Relaxed crystal structures

YGeTe (P-3m1), relaxed in r2SCAN+rVV10:
{"group": "P-3m1", "cell": {"a": 4.178, "c": 11.386}, "sites": [["Y", "2c", 0, 0, 0.2059], ["Ge", "2d", "1/3", "2/3", 0.9594], ["Te", "2d", "1/3", "2/3", 0.3567]]}

KY2Ge2Te2 (R-3m), relaxed in r2SCAN+rVV10:
{"group": "R-3m", "cell": {"a": 4.306, "c": 37.361}, "sites": [["K", "3b", 0, 0, 0.5], ["Y", "6c", 0, 0, 0.055], ["Ge", "6c", 0, 0, 0.3404], ["Te", "6c", 0, 0, 0.2306]]}

YGeTe (P-3m1), no spin, relaxed in r2SCAN+rVV10:
{"group": "P-3m1", "cell": {"a": 4.178, "c": 11.386}, "sites": [["Y", "2c", 0, 0, 0.2059], ["Ge", "2d", "1/3", "2/3", 0.9594], ["Te", "2d", "1/3", "2/3", 0.3567]]}

GeSiAs (C2/m), relaxed in r2SCAN+rVV10:
{"group": "C2/m", "cell": {"a": 13.754, "b": 3.782, "c": 12.778, "beta": 121.09}, "sites": [["Si", "4i", 0.9273, 0, 0.1429], ["Si", "4i", 0.7574, 0, 0.147], ["Ge", "4i", 0.4289, 0, 0.0323], ["Ge", "4i", 0.4733, 0, 0.3933], ["As", "4i", 0.0657, 0, 0.3557], ["As", "4i", 0.2656, 0, 0.2674]]}

Cs2SrNi4Ge4 (I4/mmm), relaxed in r2SCAN+rVV10:
{"group": "I4/mmm", "cell": {"a": 4.131, "c": 34.226}, "sites": [["Sr", "2a", 0, 0, 0], ["Cs", "4e", 0, 0, 0.3292], ["Ni", "8g", 0, 0.5, 0.0754], ["Ge", "4e", 0, 0, 0.4558], ["Ge", "4e", 0, 0, 0.1069]]}

KSr2Ni5Ge5 (P4/nmm), relaxed in r2SCAN+rVV10:
{"group": "P4/nmm", "origin": 2, "cell": {"a": 4.134, "c": 28.535}, "sites": [["K", "2c", 0.25, 0.25, 0.5452], ["Sr", "2c", 0.25, 0.25, 0.91], ["Sr", "2c", 0.25, 0.25, 0.2704], ["Ni", "2a", 0.75, 0.25, 0], ["Ni", "4f", 0.75, 0.25, 0.1799], ["Ni", "4f", 0.75, 0.25, 0.3609], ["Ge", "2c", 0.25, 0.25, 0.0393], ["Ge", "2c", 0.25, 0.25, 0.1405], ["Ge", "2c", 0.25, 0.25, 0.7812], ["Ge", "2c", 0.25, 0.25, 0.6771], ["Ge", "2c", 0.25, 0.25, 0.4002]]}

KSr2Ni5Ge5 (P4/nmm), no spin, relaxed in r2SCAN+rVV10:
{"group": "P4/nmm", "origin": 2, "cell": {"a": 4.13, "c": 30.474}, "sites": [["K", "2c", 0.25, 0.25, 0.5695], ["Sr", "2c", 0.25, 0.25, 0.9157], ["Sr", "2c", 0.25, 0.25, 0.2529], ["Ni", "2a", 0.75, 0.25, 0], ["Ni", "4f", 0.75, 0.25, 0.1686], ["Ni", "4f", 0.75, 0.25, 0.3373], ["Ge", "2c", 0.25, 0.25, 0.0367], ["Ge", "2c", 0.25, 0.25, 0.1319], ["Ge", "2c", 0.25, 0.25, 0.7949], ["Ge", "2c", 0.25, 0.25, 0.6985], ["Ge", "2c", 0.25, 0.25, 0.3727]]}

RbBa2Ni5Ge5 (P4/nmm), relaxed in r2SCAN+rVV10:
{"group": "P4/nmm", "origin": 2, "cell": {"a": 4.155, "c": 33.948}, "sites": [["Rb", "2c", 0.25, 0.25, 0.5713], ["Ba", "2c", 0.25, 0.25, 0.9151], ["Ba", "2c", 0.25, 0.25, 0.2549], ["Ni", "2a", 0.75, 0.25, 0], ["Ni", "4f", 0.75, 0.25, 0.1696], ["Ni", "4f", 0.75, 0.25, 0.3395], ["Ge", "2c", 0.25, 0.25, 0.0307], ["Ge", "2c", 0.25, 0.25, 0.1387], ["Ge", "2c", 0.25, 0.25, 0.7999], ["Ge", "2c", 0.25, 0.25, 0.691], ["Ge", "2c", 0.25, 0.25, 0.3705]]}

Cs3Sr2Ni8Ge8 (P4/mmm), relaxed in r2SCAN+rVV10:
{"group": "P4/mmm", "cell": {"a": 5.777, "c": 14.68}, "sites": [["Sr", "2f", 0, 0.5, 0], ["Cs", "2g", 0, 0, 0.3833], ["Cs", "1d", 0.5, 0.5, 0.5], ["Ni", "8r", 0.2544, 0.2544, 0.1807], ["Ge", "2g", 0, 0, 0.11], ["Ge", "2h", 0.5, 0.5, 0.1015], ["Ge", "4i", 0, 0.5, 0.258]]}

RbSr2Co5Ge5 (P4/nmm), relaxed in r2SCAN+rVV10:
{"group": "P4/nmm", "origin": 2, "cell": {"a": 3.996, "c": 32.767}, "sites": [["Rb", "2c", 0.25, 0.25, 0.573], ["Sr", "2c", 0.25, 0.25, 0.9176], ["Sr", "2c", 0.25, 0.25, 0.2474], ["Co", "2a", 0.75, 0.25, 0], ["Co", "4f", 0.75, 0.25, 0.1649], ["Co", "4f", 0.75, 0.25, 0.329], ["Ge", "2c", 0.25, 0.25, 0.0361], ["Ge", "2c", 0.25, 0.25, 0.1288], ["Ge", "2c", 0.25, 0.25, 0.7991], ["Ge", "2c", 0.25, 0.25, 0.7064], ["Ge", "2c", 0.25, 0.25, 0.3647]]}

KSr2Ni5Ge5 (P4/nmm), relaxed in PBEsol:
{"group": "P4/nmm", "origin": 2, "cell": {"a": 4.129, "c": 30.084}, "sites": [["K", "2c", 0.25, 0.25, 0.5697], ["Sr", "2c", 0.25, 0.25, 0.9157], ["Sr", "2c", 0.25, 0.25, 0.2526], ["Ni", "2a", 0.75, 0.25, 0], ["Ni", "4f", 0.75, 0.25, 0.1685], ["Ni", "4f", 0.75, 0.25, 0.3371], ["Ge", "2c", 0.25, 0.25, 0.0373], ["Ge", "2c", 0.25, 0.25, 0.1312], ["Ge", "2c", 0.25, 0.25, 0.7943], ["Ge", "2c", 0.25, 0.25, 0.6993], ["Ge", "2c", 0.25, 0.25, 0.3728]]}

KSr2Ni5Ge5 (P4/mmm), relaxed in r2SCAN+rVV10:
{"group": "P4/mmm", "cell": {"a": 4.133, "c": 60.302}, "sites": [["K", "1a", 0, 0, 0], ["K", "1b", 0, 0, 0.5], ["K", "2h", 0.5, 0.5, 0.4342], ["Sr", "2h", 0.5, 0.5, 0.0891], ["Sr", "2g", 0, 0, 0.1743], ["Sr", "2h", 0.5, 0.5, 0.2594], ["Sr", "2g", 0, 0, 0.3446], ["Ni", "4i", 0, 0.5, 0.0465], ["Ni", "4i", 0, 0.5, 0.1317], ["Ni", "4i", 0, 0.5, 0.2169], ["Ni", "4i", 0, 0.5, 0.3019], ["Ni", "4i", 0, 0.5, 0.3872], ["Ge", "2h", 0.5, 0.5, 0.0286], ["Ge", "2g", 0, 0, 0.0646], ["Ge", "2g", 0, 0, 0.1133], ["Ge", "2h", 0.5, 0.5, 0.1502], ["Ge", "2h", 0.5, 0.5, 0.1984], ["Ge", "2g", 0, 0, 0.2354], ["Ge", "2g", 0, 0, 0.2834], ["Ge", "2h", 0.5, 0.5, 0.3203], ["Ge", "2h", 0.5, 0.5, 0.3692], ["Ge", "2g", 0, 0, 0.405]]}

KSr2Ni5Ge5 (Amm2), relaxed in r2SCAN+rVV10:
{"group": "Amm2", "cell": {"a": 4.169, "b": 4.132, "c": 28.735}, "sites": [["K", "2a", 0, 0, 0], ["Sr", "2b", 0.5, 0, 0.6862], ["Sr", "2b", 0.5, 0, 0.3119], ["Ni", "2b", 0.5, 0, 0.1002], ["Ni", "2a", 0, 0, 0.5993], ["Ni", "2a", 0, 0, 0.2265], ["Ni", "2a", 0, 0, 0.4001], ["Ni", "2b", 0.5, 0, 0.9001], ["Ge", "2b", 0.5, 0, 0.5637], ["Ge", "2a", 0, 0, 0.141], ["Ge", "2a", 0, 0, 0.7667], ["Ge", "2a", 0, 0, 0.8612], ["Ge", "2b", 0.5, 0, 0.4364]]}

SrNi2Ge2 (I4/mmm), no spin, relaxed in r2SCAN+rVV10:
{"group": "I4/mmm", "cell": {"a": 4.136, "c": 10.263}, "sites": [["Sr", "2a", 0, 0, 0], ["Ni", "4d", 0, 0.5, 0.25], ["Ge", "4e", 0, 0, 0.3584]]}

SrGe2 (P63mc), relaxed in r2SCAN+rVV10:
{"group": "P6_3mc", "cell": {"a": 4.085, "c": 10.659}, "sites": [["Sr", "2b", "1/3", "2/3", 0.789], ["Ge", "2a", 0, 0, 0.0027], ["Ge", "2b", "1/3", "2/3", 0.0991]]}
